Relaxed structures from a DFT study of Mo(HI)(NH)I2 adsorbed on Mo/N-terminated β-Mo2N(001)

They can include metastable forms and reference structures, such as a clean host or a free molecule. Learned potentials proposed many of the starting structures, and made any amorphous part.

A slab (H2I3Mo73N37), relaxed in rev-vdW-DF2 with the first 72 atoms held:
115
Lattice="12.0037 0 0 -3.0009 9.0027 0 0 0 27.5" pbc="T T F"
Mo 1.511 1.5 6
Mo 7.512 1.5 6
Mo -1.49 4.501 6
Mo 4.511 4.501 6
Mo 1.51 7.502 6
Mo 7.512 7.502 6
N 0.01 0 6.094
N 6.012 0 6.094
N 3.011 3.001 6.094
N 9.013 3.001 6.094
N 0.01 6.002 6.094
N 6.012 6.002 6.094
Mo 4.511 1.5 6.189
Mo 10.513 1.5 6.189
Mo 1.511 4.501 6.189
Mo 7.512 4.501 6.189
Mo -1.49 7.502 6.189
Mo 4.511 7.502 6.189
Mo 3.011 0 7.997
Mo 9.013 0 7.997
Mo 0.01 3.001 7.997
Mo 6.012 3.001 7.997
Mo 3.011 6.002 7.997
Mo 9.013 6.002 7.997
N 1.511 1.5 8.091
N 7.512 1.5 8.091
N -1.49 4.501 8.091
N 4.511 4.501 8.091
N 1.51 7.502 8.091
N 7.512 7.502 8.091
Mo 0.01 0 8.185
Mo 6.012 0 8.185
Mo 3.011 3.001 8.185
Mo 9.013 3.001 8.185
Mo 0.01 6.002 8.185
Mo 6.012 6.002 8.185
Mo 4.511 1.5 9.993
Mo 10.513 1.5 9.993
Mo 1.511 4.501 9.993
Mo 7.512 4.501 9.993
Mo -1.49 7.502 9.993
Mo 4.511 7.502 9.993
N 3.011 0 10.088
N 9.013 0 10.088
N 0.01 3.001 10.088
N 6.012 3.001 10.088
N 3.011 6.002 10.088
N 9.013 6.002 10.088
Mo 1.511 1.5 10.182
Mo 7.512 1.5 10.182
Mo -1.49 4.501 10.182
Mo 4.511 4.501 10.182
Mo 1.51 7.502 10.182
Mo 7.512 7.502 10.182
Mo 0.01 0 11.99
Mo 6.012 0 11.99
Mo 3.011 3.001 11.99
Mo 9.013 3.001 11.99
Mo 0.01 6.002 11.99
Mo 6.012 6.002 11.99
N 4.511 1.5 12.084
N 10.513 1.5 12.084
N 1.511 4.501 12.084
N 7.512 4.501 12.084
N -1.49 7.502 12.084
N 4.511 7.502 12.084
Mo 3.011 0 12.178
Mo 9.013 0 12.178
Mo 0.01 3.001 12.178
Mo 6.012 3.001 12.178
Mo 3.011 6.002 12.178
Mo 9.013 6.002 12.178
Mo 7.532 7.498 13.873
N 9.017 3.011 14.045
N 0.015 6.004 14.031
N -0.002 0.007 14.075
N 5.997 0.031 14.062
N 3.02 3.016 14.074
Mo -1.428 4.446 14.057
N 6.006 6.018 14.093
Mo 1.54 1.49 14.154
Mo 7.491 1.557 14.178
Mo 4.556 4.495 14.214
Mo 1.471 7.513 14.164
Mo 4.506 1.51 14.274
Mo 10.546 1.543 14.258
Mo 1.48 4.499 14.272
Mo 7.465 4.48 14.26
Mo -1.498 7.534 14.256
Mo 4.473 7.494 14.251
Mo 9.028 5.971 15.944
N 7.486 7.47 15.868
Mo -0.004 2.993 15.994
Mo 2.984 6 15.988
Mo 5.947 8.893 16.024
Mo -0.037 8.967 16.03
Mo 3.019 8.993 16.048
Mo 0.015 0.113 16.125
Mo 2.975 3.022 16.063
Mo 6.03 3.046 16.07
Mo 8.918 3.009 16.084
Mo 5.893 6.007 16.142
Mo -0.053 6.088 16.076
N -1.46 4.449 16.19
N 1.53 1.531 16.349
N 7.474 1.471 16.316
N 1.533 7.502 16.299
N 4.428 4.476 16.391
N 5.866 7.528 17.657
Mo 7.938 7.426 17.835
I 7.575 4.046 18.443
I -1.16 7.353 18.408
H 5.194 7.607 18.427
I 10.843 0.254 20.003
H 7.586 8.626 21.542

A slab (H2I3Mo73N37), relaxed in rev-vdW-DF2 with the first 72 atoms held:
115
Lattice="12.0037 0 0 -3.0009 9.0027 0 0 0 27.5" pbc="T T F"
Mo 1.511 1.5 6
Mo 7.512 1.5 6
Mo -1.49 4.501 6
Mo 4.511 4.501 6
Mo 1.51 7.502 6
Mo 7.512 7.502 6
N 0.01 0 6.094
N 6.012 0 6.094
N 3.011 3.001 6.094
N 9.013 3.001 6.094
N 0.01 6.002 6.094
N 6.012 6.002 6.094
Mo 4.511 1.5 6.189
Mo 10.513 1.5 6.189
Mo 1.511 4.501 6.189
Mo 7.512 4.501 6.189
Mo -1.49 7.502 6.189
Mo 4.511 7.502 6.189
Mo 3.011 0 7.997
Mo 9.013 0 7.997
Mo 0.01 3.001 7.997
Mo 6.012 3.001 7.997
Mo 3.011 6.002 7.997
Mo 9.013 6.002 7.997
N 1.511 1.5 8.091
N 7.512 1.5 8.091
N -1.49 4.501 8.091
N 4.511 4.501 8.091
N 1.51 7.502 8.091
N 7.512 7.502 8.091
Mo 0.01 0 8.185
Mo 6.012 0 8.185
Mo 3.011 3.001 8.185
Mo 9.013 3.001 8.185
Mo 0.01 6.002 8.185
Mo 6.012 6.002 8.185
Mo 4.511 1.5 9.993
Mo 10.513 1.5 9.993
Mo 1.511 4.501 9.993
Mo 7.512 4.501 9.993
Mo -1.49 7.502 9.993
Mo 4.511 7.502 9.993
N 3.011 0 10.088
N 9.013 0 10.088
N 0.01 3.001 10.088
N 6.012 3.001 10.088
N 3.011 6.002 10.088
N 9.013 6.002 10.088
Mo 1.511 1.5 10.182
Mo 7.512 1.5 10.182
Mo -1.49 4.501 10.182
Mo 4.511 4.501 10.182
Mo 1.51 7.502 10.182
Mo 7.512 7.502 10.182
Mo 0.01 0 11.99
Mo 6.012 0 11.99
Mo 3.011 3.001 11.99
Mo 9.013 3.001 11.99
Mo 0.01 6.002 11.99
Mo 6.012 6.002 11.99
N 4.511 1.5 12.084
N 10.513 1.5 12.084
N 1.511 4.501 12.084
N 7.512 4.501 12.084
N -1.49 7.502 12.084
N 4.511 7.502 12.084
Mo 3.011 0 12.178
Mo 9.013 0 12.178
Mo 0.01 3.001 12.178
Mo 6.012 3.001 12.178
Mo 3.011 6.002 12.178
Mo 9.013 6.002 12.178
Mo -1.478 4.522 13.871
N 6.001 6.016 14.044
N -2.989 9.002 14.042
N 6.023 0.017 14.07
N 3.02 2.987 14.054
N 9.019 3.031 14.087
N 0.026 5.997 14.085
Mo 7.457 7.569 14.088
Mo 1.542 1.47 14.174
Mo 7.524 1.534 14.183
Mo 1.533 4.521 14.234
Mo 4.505 4.5 14.152
Mo -1.43 7.532 14.245
Mo 1.515 7.526 14.154
Mo 4.504 1.511 14.285
Mo 10.509 1.476 14.262
Mo 7.478 4.46 14.256
Mo 4.544 7.532 14.261
N -1.448 4.511 15.872
Mo -0.114 2.918 16.004
Mo 5.999 2.991 16.002
Mo 2.985 5.956 15.999
Mo 6.058 5.979 16.036
Mo 8.934 5.967 16.025
Mo -0.045 8.932 16.041
Mo 5.994 8.98 15.995
Mo 6.053 0.026 16.058
Mo 8.992 2.907 16.127
Mo 2.935 3.091 16.089
Mo 0.152 6.028 16.128
Mo -2.922 8.93 16.071
N 1.524 1.501 16.288
N 4.559 4.494 16.284
N 7.471 7.542 16.273
N 1.593 7.566 16.309
N 7.491 1.49 16.4
N 10.466 2.906 17.66
Mo 10.264 4.978 17.834
H 10.48 2.227 18.43
I 1.887 4.75 18.359
I -1.468 7.873 18.418
I 8.275 4.935 19.817
H 8.758 4.62 21.412

A slab (H2I3Mo73N37), relaxed in rev-vdW-DF2 with the first 72 atoms held:
115
Lattice="12.0037 0 0 -3.0009 9.0027 0 0 0 27.5" pbc="T T F"
Mo 1.511 1.5 6
Mo 7.512 1.5 6
Mo -1.49 4.501 6
Mo 4.511 4.501 6
Mo 1.51 7.502 6
Mo 7.512 7.502 6
N 0.01 0 6.094
N 6.012 0 6.094
N 3.011 3.001 6.094
N 9.013 3.001 6.094
N 0.01 6.002 6.094
N 6.012 6.002 6.094
Mo 4.511 1.5 6.189
Mo 10.513 1.5 6.189
Mo 1.511 4.501 6.189
Mo 7.512 4.501 6.189
Mo -1.49 7.502 6.189
Mo 4.511 7.502 6.189
Mo 3.011 0 7.997
Mo 9.013 0 7.997
Mo 0.01 3.001 7.997
Mo 6.012 3.001 7.997
Mo 3.011 6.002 7.997
Mo 9.013 6.002 7.997
N 1.511 1.5 8.091
N 7.512 1.5 8.091
N -1.49 4.501 8.091
N 4.511 4.501 8.091
N 1.51 7.502 8.091
N 7.512 7.502 8.091
Mo 0.01 0 8.185
Mo 6.012 0 8.185
Mo 3.011 3.001 8.185
Mo 9.013 3.001 8.185
Mo 0.01 6.002 8.185
Mo 6.012 6.002 8.185
Mo 4.511 1.5 9.993
Mo 10.513 1.5 9.993
Mo 1.511 4.501 9.993
Mo 7.512 4.501 9.993
Mo -1.49 7.502 9.993
Mo 4.511 7.502 9.993
N 3.011 0 10.088
N 9.013 0 10.088
N 0.01 3.001 10.088
N 6.012 3.001 10.088
N 3.011 6.002 10.088
N 9.013 6.002 10.088
Mo 1.511 1.5 10.182
Mo 7.512 1.5 10.182
Mo -1.49 4.501 10.182
Mo 4.511 4.501 10.182
Mo 1.51 7.502 10.182
Mo 7.512 7.502 10.182
Mo 0.01 0 11.99
Mo 6.012 0 11.99
Mo 3.011 3.001 11.99
Mo 9.013 3.001 11.99
Mo 0.01 6.002 11.99
Mo 6.012 6.002 11.99
N 4.511 1.5 12.084
N 10.513 1.5 12.084
N 1.511 4.501 12.084
N 7.512 4.501 12.084
N -1.49 7.502 12.084
N 4.511 7.502 12.084
Mo 3.011 0 12.178
Mo 9.013 0 12.178
Mo 0.01 3.001 12.178
Mo 6.012 3.001 12.178
Mo 3.011 6.002 12.178
Mo 9.013 6.002 12.178
N 6.02 0.01 14.033
Mo 1.537 1.511 13.951
Mo 1.585 7.443 13.98
N 0.01 0.023 14.076
N 3.009 3.022 14.085
N 9.006 3.036 14.08
N 0.014 6.025 14.076
N 6.01 6.014 14.071
Mo 7.481 1.505 14.18
Mo 4.531 1.561 14.219
Mo 4.507 4.492 14.181
Mo -1.517 4.566 14.218
Mo 1.537 4.551 14.232
Mo -1.537 7.464 14.247
Mo 7.553 7.489 14.179
Mo 10.499 1.522 14.265
Mo 7.514 4.524 14.267
Mo 4.511 7.535 14.266
Mo 0.021 8.94 15.909
Mo 8.971 0.021 15.97
N 1.565 1.625 15.979
Mo -0.08 2.879 16.029
Mo 5.995 3.012 16.001
Mo 2.986 5.992 15.98
Mo 5.952 0.112 16.068
Mo 8.976 2.995 16.068
Mo 3.07 3.148 16.137
Mo -0.053 5.904 16.116
Mo 9.027 6.048 16.064
Mo 6.005 6.065 16.056
N 1.509 7.474 16.092
Mo 8.882 8.977 16.106
N 7.509 1.507 16.357
N 10.421 4.461 16.363
N 4.624 4.577 16.351
N 7.454 7.524 16.355
N -0.124 1.382 17.65
Mo 1.926 0.86 17.83
I 1.805 4.715 18.276
H 11.199 1.381 18.419
I 4.649 0.9 18.612
I -1.575 7.082 18.552
H 1.816 8.625 19.815

A slab (H2I3Mo73N37), relaxed in rev-vdW-DF2 with the first 72 atoms held:
115
Lattice="12.0037 0 0 -3.0009 9.0027 0 0 0 27.5" pbc="T T F"
Mo 1.511 1.5 6
Mo 7.512 1.5 6
Mo -1.49 4.501 6
Mo 4.511 4.501 6
Mo 1.51 7.502 6
Mo 7.512 7.502 6
N 0.01 0 6.094
N 6.012 0 6.094
N 3.011 3.001 6.094
N 9.013 3.001 6.094
N 0.01 6.002 6.094
N 6.012 6.002 6.094
Mo 4.511 1.5 6.189
Mo 10.513 1.5 6.189
Mo 1.511 4.501 6.189
Mo 7.512 4.501 6.189
Mo -1.49 7.502 6.189
Mo 4.511 7.502 6.189
Mo 3.011 0 7.997
Mo 9.013 0 7.997
Mo 0.01 3.001 7.997
Mo 6.012 3.001 7.997
Mo 3.011 6.002 7.997
Mo 9.013 6.002 7.997
N 1.511 1.5 8.091
N 7.512 1.5 8.091
N -1.49 4.501 8.091
N 4.511 4.501 8.091
N 1.51 7.502 8.091
N 7.512 7.502 8.091
Mo 0.01 0 8.185
Mo 6.012 0 8.185
Mo 3.011 3.001 8.185
Mo 9.013 3.001 8.185
Mo 0.01 6.002 8.185
Mo 6.012 6.002 8.185
Mo 4.511 1.5 9.993
Mo 10.513 1.5 9.993
Mo 1.511 4.501 9.993
Mo 7.512 4.501 9.993
Mo -1.49 7.502 9.993
Mo 4.511 7.502 9.993
N 3.011 0 10.088
N 9.013 0 10.088
N 0.01 3.001 10.088
N 6.012 3.001 10.088
N 3.011 6.002 10.088
N 9.013 6.002 10.088
Mo 1.511 1.5 10.182
Mo 7.512 1.5 10.182
Mo -1.49 4.501 10.182
Mo 4.511 4.501 10.182
Mo 1.51 7.502 10.182
Mo 7.512 7.502 10.182
Mo 0.01 0 11.99
Mo 6.012 0 11.99
Mo 3.011 3.001 11.99
Mo 9.013 3.001 11.99
Mo 0.01 6.002 11.99
Mo 6.012 6.002 11.99
N 4.511 1.5 12.084
N 10.513 1.5 12.084
N 1.511 4.501 12.084
N 7.512 4.501 12.084
N -1.49 7.502 12.084
N 4.511 7.502 12.084
Mo 3.011 0 12.178
Mo 9.013 0 12.178
Mo 0.01 3.001 12.178
Mo 6.012 3.001 12.178
Mo 3.011 6.002 12.178
Mo 9.013 6.002 12.178
Mo 7.511 1.48 13.878
N 6.004 6.01 14.035
N -2.978 8.996 14.035
N 5.99 0.012 14.077
N 3.002 3.019 14.069
N 9.004 2.99 14.09
N 0.002 5.987 14.075
Mo 7.571 7.452 14.057
Mo 1.485 1.504 14.176
Mo 10.531 1.543 14.249
Mo -1.483 4.462 14.203
Mo 4.485 4.555 14.18
Mo 1.517 7.478 14.165
Mo 4.472 1.463 14.258
Mo 1.503 4.494 14.284
Mo 7.529 4.552 14.251
Mo -1.506 7.507 14.274
Mo 4.474 7.504 14.251
Mo 9.046 0.001 15.92
N 7.508 1.512 15.872
Mo 3.018 0.014 15.998
Mo 6.092 3.056 16.031
Mo 9.016 6.016 15.991
Mo 3.042 6.059 16.046
Mo 11.965 0.095 16.078
Mo -0.029 2.972 16.051
Mo 3.064 2.977 16.056
Mo 8.998 3.126 16.134
Mo -0.01 6.03 16.065
Mo 5.921 6.047 16.071
Mo 2.927 8.976 16.124
N 7.553 7.467 16.188
N 1.547 1.514 16.312
N 4.488 4.497 16.322
N -1.453 4.552 16.383
N 1.454 7.498 16.363
N 7.497 3.164 17.643
Mo 7.71 1.11 17.85
H 7.424 3.848 18.403
I 4.602 7.167 18.394
I 10.818 1.307 18.463
I 6.892 1.343 20.557
H 8.229 1.447 21.551

A slab (H2I3Mo73N37), relaxed in rev-vdW-DF2 with the first 72 atoms held:
115
Lattice="12.0037 0 0 -3.0009 9.0027 0 0 0 27.5" pbc="T T F"
Mo 1.511 1.5 6
Mo 7.512 1.5 6
Mo -1.49 4.501 6
Mo 4.511 4.501 6
Mo 1.51 7.502 6
Mo 7.512 7.502 6
N 0.01 0 6.094
N 6.012 0 6.094
N 3.011 3.001 6.094
N 9.013 3.001 6.094
N 0.01 6.002 6.094
N 6.012 6.002 6.094
Mo 4.511 1.5 6.189
Mo 10.513 1.5 6.189
Mo 1.511 4.501 6.189
Mo 7.512 4.501 6.189
Mo -1.49 7.502 6.189
Mo 4.511 7.502 6.189
Mo 3.011 0 7.997
Mo 9.013 0 7.997
Mo 0.01 3.001 7.997
Mo 6.012 3.001 7.997
Mo 3.011 6.002 7.997
Mo 9.013 6.002 7.997
N 1.511 1.5 8.091
N 7.512 1.5 8.091
N -1.49 4.501 8.091
N 4.511 4.501 8.091
N 1.51 7.502 8.091
N 7.512 7.502 8.091
Mo 0.01 0 8.185
Mo 6.012 0 8.185
Mo 3.011 3.001 8.185
Mo 9.013 3.001 8.185
Mo 0.01 6.002 8.185
Mo 6.012 6.002 8.185
Mo 4.511 1.5 9.993
Mo 10.513 1.5 9.993
Mo 1.511 4.501 9.993
Mo 7.512 4.501 9.993
Mo -1.49 7.502 9.993
Mo 4.511 7.502 9.993
N 3.011 0 10.088
N 9.013 0 10.088
N 0.01 3.001 10.088
N 6.012 3.001 10.088
N 3.011 6.002 10.088
N 9.013 6.002 10.088
Mo 1.511 1.5 10.182
Mo 7.512 1.5 10.182
Mo -1.49 4.501 10.182
Mo 4.511 4.501 10.182
Mo 1.51 7.502 10.182
Mo 7.512 7.502 10.182
Mo 0.01 0 11.99
Mo 6.012 0 11.99
Mo 3.011 3.001 11.99
Mo 9.013 3.001 11.99
Mo 0.01 6.002 11.99
Mo 6.012 6.002 11.99
N 4.511 1.5 12.084
N 10.513 1.5 12.084
N 1.511 4.501 12.084
N 7.512 4.501 12.084
N -1.49 7.502 12.084
N 4.511 7.502 12.084
Mo 3.011 0 12.178
Mo 9.013 0 12.178
Mo 0.01 3.001 12.178
Mo 6.012 3.001 12.178
Mo 3.011 6.002 12.178
Mo 9.013 6.002 12.178
N -0.003 0.015 14.038
N 0.014 5.997 14.029
Mo 1.504 1.481 14.14
N 3.022 2.993 14.056
N 8.996 3.013 14.05
Mo -1.491 4.529 14.13
N 6.011 6.002 14.056
Mo 1.489 7.499 14.134
Mo 7.524 7.514 14.131
N 3.014 9.001 14.054
Mo 7.504 1.506 14.164
Mo 4.513 4.501 14.172
Mo 7.478 4.475 14.249
Mo -1.467 7.486 14.237
Mo 4.543 1.526 14.253
Mo 10.512 1.512 14.257
Mo 1.506 4.489 14.273
Mo 4.516 7.5 14.266
Mo 9.014 0.018 15.989
Mo -0.004 2.992 15.975
Mo 6.006 3.004 15.97
Mo 9.015 2.965 16.047
Mo 3.015 6.001 15.976
Mo 6.047 0.007 16.053
Mo 3.01 3.022 16.051
Mo 5.987 5.99 16.058
Mo 9.015 6.034 16.062
Mo -2.885 8.908 16.084
Mo -0.009 8.988 16.063
N 1.495 1.549 16.242
N 10.494 4.467 16.227
Mo -0.055 6.054 16.188
N 1.561 7.5 16.228
N 7.447 7.534 16.224
N 7.497 1.519 16.352
N 4.513 4.49 16.36
N -0.199 6.182 18.179
Mo -1.53 7.506 18.197
I 3.396 0.454 18.838
I 8.501 5.598 18.823
H 0.235 5.74 18.999
I 11.504 0.483 19.103
H 11.822 0.18 20.795
